Relaxed structures from a DFT study of SiH2 adsorbed on α-cristobalite SiO2(101) with 2.4 OSiMe3 and 2.4 OH per nm²

They can include metastable forms and reference structures, such as a clean host or a free molecule. Learned potentials proposed many of the starting structures, and made any amorphous part.

A slab (C12H50O64Si37), relaxed in r2SCAN+rVV10 with the first 40 atoms held:
163
Lattice="12.8567 0 0 -2.0524 12.6918 0 0 0 29" pbc="T T F"
H 7.08 2.814 5
H 3.353 5.987 5
H -0.375 9.16 5
H 8.755 12.333 5
H 1.73 0.184 5.474
H 10.859 3.357 5.474
H 7.132 6.53 5.474
H 3.405 9.703 5.474
O 5.86 1.102 6.332
O 2.133 4.275 6.332
O 11.262 7.448 6.332
O 7.535 10.621 6.332
Si 6.589 2.542 6.355
Si 2.862 5.715 6.355
Si -0.866 8.888 6.355
Si 8.264 12.061 6.355
Si 2.254 0.294 6.843
O 9.267 0.518 6.773
Si 11.383 3.467 6.843
O 5.539 3.691 6.773
Si 7.656 6.64 6.843
O 1.812 6.864 6.773
Si 3.929 9.813 6.843
O 10.941 10.037 6.773
O 0 2.816 6.898
O 9.129 5.989 6.898
O 5.402 9.162 6.898
O 1.675 12.335 6.898
Si 5.232 0.017 7.345
O 2.383 1.84 7.29
Si 1.505 3.19 7.345
O 11.512 5.013 7.29
Si 10.634 6.363 7.345
O 7.785 8.186 7.29
Si 6.907 9.536 7.345
O 4.058 11.358 7.29
O 7.806 2.577 7.414
O 4.078 5.75 7.414
O 0.351 8.923 7.414
O 9.48 12.096 7.414
Si 9.106 1.726 7.829
Si 1.646 8.062 7.833
O 10.412 2.672 7.864
Si 5.377 4.892 7.851
O 6.681 5.846 7.864
O 2.948 9.02 7.87
Si 10.779 11.236 7.854
O -0.771 12.188 7.866
O 5.286 0.627 8.84
O 1.562 3.813 8.839
O 10.688 7.012 8.823
O 6.887 10.14 8.857
O 8.886 1.136 9.304
O 5.188 4.301 9.34
O 1.406 7.415 9.288
O 10.601 10.655 9.354
O 9.489 5.154 10.187
Si 4.806 0.282 10.336
O 0.455 1.931 10.258
Si 1.095 3.413 10.332
Si 10.192 6.606 10.304
O 5.729 8.328 10.348
O 2.026 11.521 10.311
Si 6.429 9.781 10.373
O 11.076 0.614 10.689
Si 9.592 1.239 10.746
O 3.58 6.862 10.708
Si 2.097 7.476 10.741
O 3.716 1.362 10.818
O 7.33 3.773 10.816
Si 5.836 4.389 10.821
O 9.114 7.682 10.827
O -0.025 4.452 10.854
O -0.155 10.13 10.899
Si -1.666 10.725 10.86
O 5.378 10.864 10.962
O 2.215 9.032 11.192
Si 1.384 10.391 11.244
Si 12.54 0.948 11.289
O 9.712 2.766 11.269
Si 8.843 4.129 11.262
O 5.935 5.915 11.348
O 11.44 6.605 11.325
Si 5.022 7.259 11.344
O 6.037 0.309 11.37
O 2.326 3.486 11.374
O 7.706 9.816 11.361
O -1.562 12.244 11.403
O 8.676 0.391 11.743
O 4.919 3.517 11.821
Si -0.152 5.735 11.834
O 1.178 6.659 11.772
O 10.277 9.837 11.841
Si 3.591 2.598 11.858
Si 8.944 8.913 11.867
Si 5.289 12.188 11.892
O 12.486 1.584 12.776
O 8.947 4.739 12.761
O 1.564 10.863 12.849
H 12.155 2.48 12.894
O 4.921 7.783 12.858
H 8.389 5.49 12.988
H 1.217 11.718 13.138
H 4.227 8.405 13.193
O 3.375 2 13.334
O 8.689 8.335 13.335
O -0.337 5.243 13.351
H 7.662 2.398 13.467
O 5.17 11.921 13.472
H -0.279 8.263 13.551
H 10.886 7.878 13.875
H 6.57 6.206 14.017
H 6.076 1.923 14.065
H 6.065 9.649 14.104
H 8.036 12.132 14.091
H 10.044 1.19 14.198
H 3.65 4.961 14.242
C 7.139 1.95 14.313
C -0.968 7.853 14.295
Si 2.576 9.88 14.265
H 0.851 3.415 14.527
Si 7.799 0.243 14.68
C 9.673 0.274 14.661
H 5.107 4.098 14.732
Si -0.428 6.139 14.765
Si 7.926 8.144 14.8
Si 3.164 2.601 14.88
C 7.198 6.43 14.882
H 1.974 6.695 14.878
C 4.048 4.237 14.959
H 7.952 5.649 15.005
C 6.638 9.453 15.007
H 1.3 9.575 15.023
H 2.817 11.198 14.951
H 0.869 1.741 15.077
H 7.273 2.622 15.166
C 1.34 2.718 15.207
H -0.937 8.524 15.155
H 7.117 10.382 15.319
H 10.249 5.142 15.357
C 1.241 6.272 15.57
H 10.083 0.223 15.673
C 11.229 5.204 15.835
H 6.542 6.373 15.755
H 5.929 9.165 15.787
H 3.573 0.371 15.893
H 1.623 5.321 15.937
H 11.59 4.181 15.977
H 3.975 4.688 15.952
C 3.903 1.395 16.083
H 4.992 1.406 16.06
H 9.677 9.318 16.098
H 1.154 3.05 16.232
H 9.904 7.57 16.222
C 9.157 8.361 16.179
C 5.146 12.352 16.343
H 1.168 6.958 16.419
H 4.066 12.216 16.378
H 5.612 11.414 16.642
H 11.109 5.653 16.823
H 7.467 0.416 17.087
H 3.592 1.656 17.099
H 8.615 8.36 17.129

A slab (C12H50O64Si37), relaxed in r2SCAN+rVV10 with the first 40 atoms held:
163
Lattice="12.8567 0 0 -2.0524 12.6918 0 0 0 29" pbc="T T F"
H 7.08 2.814 5
H 3.353 5.987 5
H -0.375 9.16 5
H 8.755 12.333 5
H 1.73 0.184 5.474
H 10.859 3.357 5.474
H 7.132 6.53 5.474
H 3.405 9.703 5.474
O 5.86 1.102 6.332
O 2.133 4.275 6.332
O 11.262 7.448 6.332
O 7.535 10.621 6.332
Si 6.589 2.542 6.355
Si 2.862 5.715 6.355
Si -0.866 8.888 6.355
Si 8.264 12.061 6.355
Si 2.254 0.294 6.843
O 9.267 0.518 6.773
Si 11.383 3.467 6.843
O 5.539 3.691 6.773
Si 7.656 6.64 6.843
O 1.812 6.864 6.773
Si 3.929 9.813 6.843
O 10.941 10.037 6.773
O 0 2.816 6.898
O 9.129 5.989 6.898
O 5.402 9.162 6.898
O 1.675 12.335 6.898
Si 5.232 0.017 7.345
O 2.383 1.84 7.29
Si 1.505 3.19 7.345
O 11.512 5.013 7.29
Si 10.634 6.363 7.345
O 7.785 8.186 7.29
Si 6.907 9.536 7.345
O 4.058 11.358 7.29
O 7.806 2.577 7.414
O 4.078 5.75 7.414
O 0.351 8.923 7.414
O 9.48 12.096 7.414
Si 9.105 1.726 7.83
Si 1.646 8.061 7.833
O 10.412 2.672 7.864
Si 5.377 4.892 7.851
O 6.681 5.846 7.864
O 2.948 9.02 7.87
Si 10.779 11.236 7.855
O -0.771 12.188 7.866
O 5.284 0.627 8.84
O 1.562 3.813 8.839
O 10.688 7.012 8.823
O 6.887 10.14 8.857
O 8.884 1.136 9.304
O 5.187 4.301 9.34
O 1.406 7.415 9.288
O 10.601 10.654 9.354
O 9.489 5.153 10.187
Si 4.804 0.282 10.336
O 0.453 1.931 10.259
Si 1.094 3.413 10.332
Si 10.191 6.606 10.304
O 5.727 8.327 10.346
O 2.023 11.521 10.31
Si 6.427 9.78 10.372
O 11.074 0.613 10.689
Si 9.59 1.238 10.747
O 3.578 6.862 10.709
Si 2.095 7.476 10.741
O 3.714 1.361 10.819
O 7.328 3.774 10.816
Si 5.835 4.389 10.822
O 9.112 7.681 10.828
O -0.027 4.453 10.853
O -0.157 10.13 10.902
Si -1.668 10.724 10.861
O 5.376 10.863 10.96
O 2.213 9.032 11.192
Si 1.383 10.391 11.245
Si 12.538 0.948 11.289
O 9.71 2.765 11.27
Si 8.842 4.128 11.262
O 5.933 5.915 11.348
O 11.438 6.605 11.326
Si 5.021 7.26 11.344
O 6.035 0.309 11.369
O 2.325 3.486 11.374
O 7.703 9.816 11.36
O -1.564 12.244 11.404
O 8.674 0.389 11.744
O 4.918 3.516 11.82
Si -0.154 5.735 11.834
O 1.177 6.66 11.773
O 10.274 9.837 11.841
Si 3.589 2.597 11.858
Si 8.941 8.912 11.867
Si 5.287 12.187 11.891
O 12.483 1.584 12.776
O 8.947 4.738 12.761
O 1.564 10.864 12.849
H 12.151 2.479 12.894
O 4.921 7.786 12.856
H 8.387 5.487 12.99
H 1.216 11.718 13.138
H 4.225 8.406 13.192
O 3.374 2 13.334
O 8.685 8.335 13.336
O -0.338 5.241 13.35
H 7.668 2.395 13.469
O 5.163 11.918 13.47
H -0.289 8.259 13.554
H 10.875 7.872 13.875
H 6.567 6.2 14.004
H 6.077 1.924 14.056
H 6.064 9.654 14.106
H 8.025 12.118 14.095
H 10.041 1.177 14.207
H 3.628 4.968 14.221
C 7.138 1.948 14.312
C -0.979 7.847 14.297
Si 2.57 9.877 14.267
H 0.842 3.409 14.527
Si 7.791 0.238 14.681
C 9.665 0.261 14.667
H 5.092 4.12 14.714
Si -0.44 6.133 14.766
Si 7.918 8.138 14.798
Si 3.16 2.61 14.877
C 4.032 4.253 14.942
C 7.189 6.424 14.873
H 1.961 6.692 14.896
H 7.942 5.643 15.002
C 6.63 9.447 15.01
H 1.291 9.568 15.017
H 2.805 11.194 14.958
H 0.871 1.735 15.077
H 7.269 2.618 15.166
C 1.336 2.715 15.207
H -0.951 8.518 15.157
H 10.235 5.133 15.343
H 7.107 10.371 15.337
C 1.224 6.268 15.582
H 10.073 0.206 15.68
H 6.526 6.367 15.741
C 11.213 5.193 15.826
H 5.916 9.149 15.783
H 3.58 0.392 15.912
H 3.958 4.712 15.931
H 11.573 4.17 15.966
H 1.604 5.317 15.952
C 3.91 1.419 16.088
H 4.998 1.431 16.057
H 9.666 9.306 16.107
H 1.149 3.045 16.232
H 9.893 7.557 16.222
C 9.146 8.348 16.181
C 5.128 12.349 16.34
H 1.144 6.954 16.43
H 4.046 12.233 16.375
H 5.576 11.4 16.632
H 11.087 5.638 16.815
H 7.465 0.403 17.089
H 3.606 1.691 17.103
H 8.601 8.341 17.13

A slab (C12H50O64Si37), relaxed in r2SCAN+rVV10 with the first 40 atoms held:
163
Lattice="12.8567 0 0 -2.0524 12.6918 0 0 0 29" pbc="T T F"
H 7.08 2.814 5
H 3.353 5.987 5
H -0.375 9.16 5
H 8.755 12.333 5
H 1.73 0.184 5.474
H 10.859 3.357 5.474
H 7.132 6.53 5.474
H 3.405 9.703 5.474
O 5.86 1.102 6.332
O 2.133 4.275 6.332
O 11.262 7.448 6.332
O 7.535 10.621 6.332
Si 6.589 2.542 6.355
Si 2.862 5.715 6.355
Si -0.866 8.888 6.355
Si 8.264 12.061 6.355
Si 2.254 0.294 6.843
O 9.267 0.518 6.773
Si 11.383 3.467 6.843
O 5.539 3.691 6.773
Si 7.656 6.64 6.843
O 1.812 6.864 6.773
Si 3.929 9.813 6.843
O 10.941 10.037 6.773
O 0 2.816 6.898
O 9.129 5.989 6.898
O 5.402 9.162 6.898
O 1.675 12.335 6.898
Si 5.232 0.017 7.345
O 2.383 1.84 7.29
Si 1.505 3.19 7.345
O 11.512 5.013 7.29
Si 10.634 6.363 7.345
O 7.785 8.186 7.29
Si 6.907 9.536 7.345
O 4.058 11.358 7.29
O 7.806 2.577 7.414
O 4.078 5.75 7.414
O 0.351 8.923 7.414
O 9.48 12.096 7.414
Si 9.107 1.722 7.841
Si 5.377 4.893 7.846
Si 1.649 8.07 7.837
Si 10.777 11.23 7.841
O 10.412 2.674 7.866
O 6.682 5.845 7.865
O 2.956 9.017 7.864
O -0.782 12.197 7.869
O 5.259 0.634 8.839
O 10.671 7.011 8.824
O 6.956 10.17 8.835
O 1.49 3.796 8.856
O 8.944 1.126 9.33
O 5.177 4.303 9.332
O 1.435 7.481 9.318
O 10.58 10.562 9.296
O 5.84 8.284 10.238
Si 4.788 0.246 10.339
O 9.617 5.111 10.254
Si 10.234 6.604 10.322
Si 6.493 9.759 10.326
O 2.029 11.488 10.28
O 0.427 2.009 10.446
Si 1.112 3.479 10.395
O 7.379 3.797 10.712
O 3.633 6.931 10.666
O 11.084 0.612 10.846
Si 9.576 1.206 10.81
Si 5.874 4.37 10.79
Si 2.159 7.58 10.756
O -0.107 10.011 10.778
Si -1.603 10.604 10.762
O 3.725 1.338 10.867
O 9.104 7.616 10.875
O 5.389 10.802 10.874
O 0.034 4.515 11.004
O -1.478 12.166 11.188
O 6.064 0.274 11.327
Si 12.606 0.834 11.285
O 2.42 3.541 11.329
Si 8.86 4.114 11.28
O 5.95 5.892 11.343
O 11.51 6.701 11.301
Si 5.101 7.263 11.253
O 2.292 9.101 11.288
Si 1.367 10.437 11.325
O 9.675 2.72 11.36
O 7.737 9.799 11.351
O 8.666 0.308 11.775
O 5.009 3.469 11.802
O 1.268 6.728 11.784
O 10.324 9.78 11.78
Si 5.271 12.095 11.841
Si 3.64 2.61 11.859
Si -0.093 5.869 11.89
Si 8.972 8.893 11.87
O 8.854 4.713 12.784
O 5.041 7.861 12.758
O 1.364 11.023 12.822
O -0.117 1.145 12.931
H 8.435 5.564 12.942
H 4.658 8.733 12.896
H 0.578 11.453 13.228
H 12.346 1.925 13.34
H -0.012 8.674 13.335
O 3.376 2.142 13.367
O 8.719 8.371 13.359
O 5.092 11.636 13.368
O -0.308 5.579 13.458
H 7.54 2.042 13.697
H 5.833 1.664 13.943
H 11.195 8.376 13.874
H 9.961 11.613 13.904
H 4.034 5.092 14.18
C -0.618 8.339 14.179
Si -1.604 12.355 14.192
H 1.02 3.863 14.336
H 2.343 7.036 14.278
C 6.824 1.595 14.393
H 6.348 9.848 14.424
H 9.722 0.181 14.514
H 5.365 4.049 14.676
H 7.107 6.013 14.692
Si -0.061 6.652 14.726
Si 5.245 12.526 14.778
Si 3.231 2.837 14.872
C 4.339 4.338 14.91
Si 8.169 8.227 14.919
H -0.471 9.073 14.976
C 1.441 3.26 15.142
H 8.815 5.795 15.11
H 5.71 8.331 15.052
C 1.745 6.792 15.159
C 6.519 9.054 15.15
H 12.72 0.459 15.346
H 6.834 2.208 15.298
H 0.86 2.342 15.252
C 7.936 6.416 15.283
C 7.023 12.552 15.335
H 2.158 5.893 15.612
H 3.09 11.685 15.608
H 7.399 11.594 15.69
H 9.614 10.039 15.767
H 4.338 4.812 15.895
H 1.868 7.612 15.873
H 3.179 0.653 15.994
H 10.754 5.998 15.976
C 4.112 11.698 15.994
H 9.195 0.586 16.145
H 1.32 3.819 16.073
H 10.35 8.472 16.116
C 9.404 9.01 16.072
H 6.465 9.494 16.148
H 4.775 1.388 16.191
C 3.707 1.595 16.166
C 11.827 5.99 16.169
H 4.421 10.664 16.151
H 7.651 6.299 16.333
H -0.74 4.96 16.389
H 4.103 12.2 16.964
H -0.847 6.588 17.065
H 8.987 9.039 17.082
H 3.412 1.965 17.152

A slab (C12H50O64Si37), relaxed in r2SCAN+rVV10 with the first 40 atoms held:
163
Lattice="12.8567 0 0 -2.0524 12.6918 0 0 0 29" pbc="T T F"
H 7.08 2.814 5
H 3.353 5.987 5
H -0.375 9.16 5
H 8.755 12.333 5
H 1.73 0.184 5.474
H 10.859 3.357 5.474
H 7.132 6.53 5.474
H 3.405 9.703 5.474
O 5.86 1.102 6.332
O 2.133 4.275 6.332
O 11.262 7.448 6.332
O 7.535 10.621 6.332
Si 6.589 2.542 6.355
Si 2.862 5.715 6.355
Si -0.866 8.888 6.355
Si 8.264 12.061 6.355
Si 2.254 0.294 6.843
O 9.267 0.518 6.773
Si 11.383 3.467 6.843
O 5.539 3.691 6.773
Si 7.656 6.64 6.843
O 1.812 6.864 6.773
Si 3.929 9.813 6.843
O 10.941 10.037 6.773
O 0 2.816 6.898
O 9.129 5.989 6.898
O 5.402 9.162 6.898
O 1.675 12.335 6.898
Si 5.232 0.017 7.345
O 2.383 1.84 7.29
Si 1.505 3.19 7.345
O 11.512 5.013 7.29
Si 10.634 6.363 7.345
O 7.785 8.186 7.29
Si 6.907 9.536 7.345
O 4.058 11.358 7.29
O 7.806 2.577 7.414
O 4.078 5.75 7.414
O 0.351 8.923 7.414
O 9.48 12.096 7.414
Si 9.105 1.725 7.83
Si 5.376 4.891 7.85
Si 1.646 8.063 7.837
O 10.412 2.671 7.864
O 6.68 5.846 7.865
O 2.951 9.019 7.869
Si 10.779 11.235 7.855
O -0.771 12.187 7.866
O 5.285 0.637 8.834
O 1.565 3.809 8.841
O 10.684 7.007 8.826
O 6.888 10.143 8.855
O 8.881 1.133 9.304
O 5.187 4.293 9.337
O 1.407 7.445 9.304
O 10.601 10.647 9.352
O 9.526 5.117 10.185
Si 4.833 0.249 10.328
O 0.493 1.896 10.252
Si 1.118 3.385 10.333
Si 10.213 6.577 10.31
O 5.777 8.294 10.335
O 2.088 11.471 10.283
Si 6.456 9.759 10.371
O 11.097 0.605 10.644
Si 9.608 1.212 10.737
O 3.592 6.877 10.684
O 3.722 1.289 10.848
O 7.346 3.763 10.793
Si 5.844 4.355 10.815
Si 2.102 7.478 10.757
O -0.007 4.407 10.875
O 9.126 7.629 10.865
O -0.131 10.125 10.862
Si -1.649 10.701 10.852
O 5.393 10.812 10.992
Si 1.4 10.391 11.249
O 6.083 0.294 11.336
Si 12.552 0.924 11.274
O 9.714 2.733 11.283
Si 8.858 4.102 11.256
O 11.473 6.577 11.315
Si 5.041 7.236 11.318
O 2.216 9.019 11.265
O 7.747 9.798 11.337
O 2.36 3.451 11.362
O 5.922 5.877 11.361
O -1.561 12.216 11.411
O 8.723 0.332 11.735
O 4.947 3.454 11.806
Si -0.13 5.702 11.841
O 1.207 6.614 11.77
O 10.314 9.79 11.833
Si 3.609 2.55 11.861
Si 8.967 8.887 11.874
Si 5.315 12.162 11.889
O 12.47 1.566 12.757
O 8.95 4.718 12.753
O 4.936 7.767 12.837
O 1.518 10.979 12.822
H 12.134 2.462 12.865
H 8.384 5.462 12.98
H 1.243 11.889 13
H 4.338 8.496 13.083
O 3.386 1.962 13.339
O -0.33 5.212 13.356
O 8.682 8.351 13.352
H 7.656 2.376 13.485
O 5.164 11.92 13.466
H -0.397 8.193 13.554
H 3.565 9.82 13.809
H 6.578 6.169 13.964
H 10.794 7.799 13.972
H 1.653 8.772 14.013
H 6.049 1.929 14.053
H 6.125 9.718 14.07
H 10.003 1.104 14.187
H 3.577 4.931 14.205
C 7.106 1.941 14.324
C -1.039 7.784 14.338
H 7.999 12.048 14.356
H 0.833 3.348 14.526
Si 2.219 10.095 14.48
Si 7.738 0.228 14.708
H 5.061 4.118 14.704
C 9.608 0.267 14.767
Si -0.473 6.074 14.787
C 7.183 6.399 14.844
Si 7.895 8.121 14.799
Si 3.158 2.571 14.884
C 3.999 4.232 14.933
H 7.944 5.627 14.983
H 1.934 6.588 14.958
C 6.589 9.415 15.006
H 0.877 1.668 15.058
H 7.233 2.616 15.175
C 1.331 2.651 15.201
H -0.968 8.463 15.19
H 10.204 5.035 15.303
H 7.029 10.302 15.463
C 1.174 6.199 15.639
H 6.508 6.328 15.701
H 5.794 9.063 15.668
H 9.966 0.376 15.795
C 11.17 5.102 15.808
H 3.653 0.357 15.893
H 11.54 4.082 15.947
H 3.916 4.698 15.918
H 1.523 5.249 16.04
C 3.924 1.397 16.098
H 5.011 1.461 16.106
H 1.134 2.967 16.228
C 9.096 8.315 16.208
H 9.627 9.268 16.152
H 3.93 11.992 16.192
H 9.834 7.517 16.262
C 4.978 12.276 16.302
H 1.091 6.906 16.469
H 5.521 11.404 16.666
H 11.017 5.536 16.798
H 7.093 0.358 17.073
H 3.572 1.633 17.106
H 8.528 8.309 17.143

A slab (C12H50O64Si37), relaxed in r2SCAN+rVV10 with the first 40 atoms held:
163
Lattice="12.8567 0 0 -2.0524 12.6918 0 0 0 29" pbc="T T F"
H 7.08 2.814 5
H 3.353 5.987 5
H -0.375 9.16 5
H 8.755 12.333 5
H 1.73 0.184 5.474
H 10.859 3.357 5.474
H 7.132 6.53 5.474
H 3.405 9.703 5.474
O 5.86 1.102 6.332
O 2.133 4.275 6.332
O 11.262 7.448 6.332
O 7.535 10.621 6.332
Si 6.589 2.542 6.355
Si 2.862 5.715 6.355
Si -0.866 8.888 6.355
Si 8.264 12.061 6.355
Si 2.254 0.294 6.843
O 9.267 0.518 6.773
Si 11.383 3.467 6.843
O 5.539 3.691 6.773
Si 7.656 6.64 6.843
O 1.812 6.864 6.773
Si 3.929 9.813 6.843
O 10.941 10.037 6.773
O 0 2.816 6.898
O 9.129 5.989 6.898
O 5.402 9.162 6.898
O 1.675 12.335 6.898
Si 5.232 0.017 7.345
O 2.383 1.84 7.29
Si 1.505 3.19 7.345
O 11.512 5.013 7.29
Si 10.634 6.363 7.345
O 7.785 8.186 7.29
Si 6.907 9.536 7.345
O 4.058 11.358 7.29
O 7.806 2.577 7.414
O 4.078 5.75 7.414
O 0.351 8.923 7.414
O 9.48 12.096 7.414
Si 9.104 1.722 7.837
Si 5.376 4.892 7.846
Si 1.649 8.069 7.839
O 10.41 2.672 7.867
O 6.681 5.845 7.866
O 2.957 9.016 7.865
Si 10.778 11.234 7.852
O -0.774 12.19 7.865
O 5.271 0.641 8.834
O 1.518 3.803 8.85
O 10.672 6.999 8.829
O 6.941 10.153 8.845
O 8.892 1.122 9.316
O 5.179 4.297 9.332
O 1.431 7.486 9.323
O 10.587 10.628 9.337
O 9.623 5.072 10.241
O 2.116 11.41 10.23
Si 4.829 0.191 10.318
O 0.48 1.901 10.308
Si 10.258 6.558 10.324
O 5.889 8.222 10.256
Si 6.517 9.708 10.338
Si 1.12 3.383 10.363
O 11.098 0.58 10.687
O 7.38 3.771 10.716
O 3.641 6.936 10.657
Si 9.601 1.165 10.763
Si 5.868 4.324 10.793
Si 2.147 7.529 10.768
O -0.104 10.079 10.777
Si -1.609 10.665 10.815
O 3.727 1.215 10.897
O 9.146 7.574 10.906
O 5.402 10.72 10.932
O 0.031 4.399 10.992
O 6.113 0.237 11.296
Si 12.567 0.88 11.301
O 9.676 2.672 11.349
O 2.421 3.439 11.319
Si 8.871 4.071 11.27
O 11.548 6.619 11.286
Si 5.109 7.225 11.267
O 7.776 9.764 11.341
Si 1.392 10.419 11.293
O 5.916 5.832 11.388
O 2.229 9.036 11.361
O -1.52 12.184 11.366
O 8.724 0.24 11.748
Si 3.64 2.52 11.85
O 5.01 3.377 11.773
O 1.293 6.607 11.766
O 10.35 9.764 11.808
Si 5.311 12.062 11.83
Si -0.076 5.754 11.873
Si 9.008 8.864 11.879
O 12.514 1.435 12.819
O 8.877 4.674 12.773
O 5.043 7.839 12.768
O 1.428 11.058 12.785
H 8.436 5.513 12.932
H 4.642 8.707 12.884
H 1.007 11.912 12.924
H 11.98 2.199 13.054
O 3.402 2.028 13.362
O -0.303 5.445 13.433
O 8.737 8.357 13.372
H 0.017 8.523 13.41
O 5.109 11.683 13.383
H 7.657 2.108 13.636
H 11.188 8.249 13.846
H 5.94 1.779 13.887
H 3.873 5.028 14.079
C -0.645 8.184 14.211
H 9.759 0.104 14.305
C 6.929 1.69 14.338
H 0.92 3.66 14.376
H 6.45 9.94 14.373
H 6.907 6.077 14.504
H 2.276 6.862 14.512
H 5.258 4.074 14.605
Si -0.157 6.471 14.748
Si 5.303 12.62 14.739
Si 3.2 2.756 14.85
C 4.218 4.318 14.834
Si 8.129 8.18 14.903
H 10.847 2.3 14.968
H -0.536 8.897 15.033
H 0.892 2.034 15.067
C 1.383 3.011 15.119
H 8.544 5.693 15.078
H 5.688 8.513 15.065
C 6.562 9.161 15.127
H 6.958 2.316 15.234
C 7.71 6.388 15.181
C 7.136 12.634 15.222
C 1.608 6.572 15.327
H 7.461 11.727 15.723
H 4.197 4.829 15.799
H 1.974 5.638 15.751
H 10.575 5.708 15.774
H 3.234 11.783 15.755
H 9.213 0.819 15.906
H 9.684 9.827 15.899
Si 11.214 1.27 16.037
H 3.323 0.61 16.067
H 1.196 3.429 16.112
C 11.623 5.743 16.076
H 1.682 7.342 16.101
H 10.294 8.19 16.142
C 9.391 8.797 16.122
H 6.563 9.635 16.111
C 4.278 11.839 16.069
H 4.872 1.457 16.165
C 3.793 1.591 16.169
H 7.32 6.276 16.198
H 11.932 4.716 16.284
H 4.622 10.821 16.259
H 11.692 6.31 17.008
H 4.321 12.396 17.007
H 10.339 1.993 17.068
H 8.959 8.785 17.127
H 3.51 1.984 17.15

A slab (C12H50O64Si37), relaxed in r2SCAN+rVV10 with the first 40 atoms held:
163
Lattice="12.8567 0 0 -2.0524 12.6918 0 0 0 29" pbc="T T F"
H 7.08 2.814 5
H 3.353 5.987 5
H -0.375 9.16 5
H 8.755 12.333 5
H 1.73 0.184 5.474
H 10.859 3.357 5.474
H 7.132 6.53 5.474
H 3.405 9.703 5.474
O 5.86 1.102 6.332
O 2.133 4.275 6.332
O 11.262 7.448 6.332
O 7.535 10.621 6.332
Si 6.589 2.542 6.355
Si 2.862 5.715 6.355
Si -0.866 8.888 6.355
Si 8.264 12.061 6.355
Si 2.254 0.294 6.843
O 9.267 0.518 6.773
Si 11.383 3.467 6.843
O 5.539 3.691 6.773
Si 7.656 6.64 6.843
O 1.812 6.864 6.773
Si 3.929 9.813 6.843
O 10.941 10.037 6.773
O 0 2.816 6.898
O 9.129 5.989 6.898
O 5.402 9.162 6.898
O 1.675 12.335 6.898
Si 5.232 0.017 7.345
O 2.383 1.84 7.29
Si 1.505 3.19 7.345
O 11.512 5.013 7.29
Si 10.634 6.363 7.345
O 7.785 8.186 7.29
Si 6.907 9.536 7.345
O 4.058 11.358 7.29
O 7.806 2.577 7.414
O 4.078 5.75 7.414
O 0.351 8.923 7.414
O 9.48 12.096 7.414
Si 9.104 1.722 7.838
Si 5.376 4.892 7.848
Si 1.649 8.069 7.84
O 10.41 2.671 7.867
O 6.682 5.845 7.866
O 2.957 9.016 7.865
Si 10.778 11.235 7.852
O -0.774 12.19 7.865
O 5.266 0.643 8.832
O 1.528 3.81 8.845
O 10.679 6.994 8.83
O 6.942 10.146 8.848
O 8.885 1.127 9.318
O 5.178 4.301 9.336
O 1.432 7.489 9.326
O 10.58 10.641 9.341
O 9.559 5.097 10.234
O 2.092 11.427 10.241
Si 4.807 0.209 10.315
O 0.441 1.909 10.263
Si 1.092 3.386 10.344
Si 10.224 6.571 10.317
O 5.843 8.25 10.275
Si 6.493 9.729 10.343
O 11.072 0.579 10.705
O 3.614 6.94 10.71
Si 9.58 1.18 10.772
O 7.346 3.764 10.77
Si 5.839 4.338 10.811
Si 2.119 7.538 10.784
O -0.125 10.096 10.794
Si -1.628 10.685 10.824
O 3.702 1.245 10.868
O -0.007 4.411 10.944
O 9.124 7.617 10.861
O 5.388 10.767 10.906
O 6.079 0.266 11.302
Si 12.548 0.9 11.287
O 9.675 2.697 11.336
O 2.362 3.435 11.34
Si 8.848 4.085 11.279
O 11.494 6.611 11.309
Si 5.089 7.243 11.295
Si 1.372 10.436 11.306
O 5.904 5.851 11.391
O 2.2 9.046 11.373
O 7.74 9.775 11.366
O -1.541 12.205 11.377
O 8.682 0.288 11.764
Si 3.6 2.527 11.849
O 4.952 3.414 11.788
O 1.242 6.62 11.768
O 10.325 9.788 11.812
Si 5.28 12.09 11.832
Si -0.113 5.745 11.857
Si 8.989 8.879 11.87
O 12.514 1.515 12.785
O 8.895 4.682 12.786
O 5.052 7.843 12.803
O 1.409 11.073 12.798
H 12.102 2.373 12.924
H 4.656 8.709 12.941
H 1.048 11.956 12.927
H 8.441 5.511 12.965
O 3.363 1.997 13.348
O -0.323 5.37 13.406
O 8.755 8.321 13.351
O 5.065 11.689 13.374
H 0 8.449 13.499
H 7.476 2.134 13.574
H 11.149 8.177 13.845
H 5.824 1.677 13.99
H 6.479 9.929 14.115
H 8.472 12 14.122
H 9.995 2.381 14.165
H 3.786 4.965 14.175
C 6.856 1.672 14.347
H 6.719 6.186 14.307
C -0.704 8.088 14.255
H 0.864 3.563 14.426
H 5.184 4.022 14.689
H 2.183 6.771 14.668
Si 5.379 12.625 14.726
Si -0.251 6.356 14.757
Si 3.146 2.661 14.863
C 4.137 4.239 14.913
Si 8.071 8.184 14.856
H 0.838 1.908 15.038
C 6.644 9.36 15.03
Si 9.753 0.092 15.131
C 10.257 1.903 15.112
C 1.325 2.881 15.142
H 8.245 5.678 15.073
C 7.46 6.437 15.072
H -0.628 8.768 15.107
H 6.92 2.311 15.232
H 11.331 2.016 15.271
H 5.716 8.833 15.262
C 1.48 6.435 15.434
H 10.435 5.515 15.592
H 1.834 5.485 15.829
H 6.844 10.069 15.836
H 3.363 11.741 15.823
H 9.738 2.45 15.902
H 4.094 4.72 15.893
H 3.327 0.456 15.963
C 11.454 5.563 15.983
H 6.945 6.365 16.035
H 9.729 9.63 15.962
C 3.747 1.45 16.138
C 9.341 8.624 16.141
C 4.407 11.863 16.12
H 4.83 1.36 16.165
H 1.128 3.253 16.15
H 11.777 4.537 16.172
H 1.508 7.167 16.246
H 10.181 7.934 16.175
H 4.798 10.882 16.387
H 8.045 12.207 16.466
H 11.433 6.091 16.938
H 4.435 12.491 17.014
H 3.414 1.773 17.128
H 8.864 8.625 17.125
